Relaxed structures: Cu5Sn4 with Zn on 7 of 15 Cu sites and Al on 6 of 12 Sn sites

The cell and atoms relaxed within their starting symmetry. The learned potential PET-MAD chose the sites of any additives.

The crystal (Al6Cu8Sn6Zn7), relaxed in r2SCAN:
27
Lattice="7.3719 0.0313 0.0375 -3.6581 6.1848 -0.0053 0.0523 -0.0736 9.9945" pbc="T T T"
Sn 4.968 0.02 0.126
Al 4.76 3.974 0.078
Al 1.008 2.128 0.371
Cu -0.332 4.104 1.246
Cu 3.557 2.027 1.263
Cu -3.587 6.121 1.256
Al 6.06 1.944 2.088
Sn 2.177 4.091 2.271
Al 2.345 0.121 2.413
Cu 4.863 4.096 2.669
Zn 7.236 0.037 3.732
Zn 3.751 1.964 3.716
Zn -0.208 4.151 3.731
Sn 1.223 2.014 4.842
Sn 4.88 0.019 5.216
Sn 4.771 4.129 5.375
Cu 7.317 0.098 6.337
Cu 3.432 2.06 6.305
Zn -0.018 4.056 6.279
Al -1.275 6.126 7.242
Al 2.483 4.259 7.388
Sn 5.784 1.968 7.625
Cu 1.118 2.122 7.658
Zn 3.304 2.157 8.837
Zn -0.092 4.084 8.788
Zn 3.817 6.034 8.772
Cu -1.316 6.088 9.84
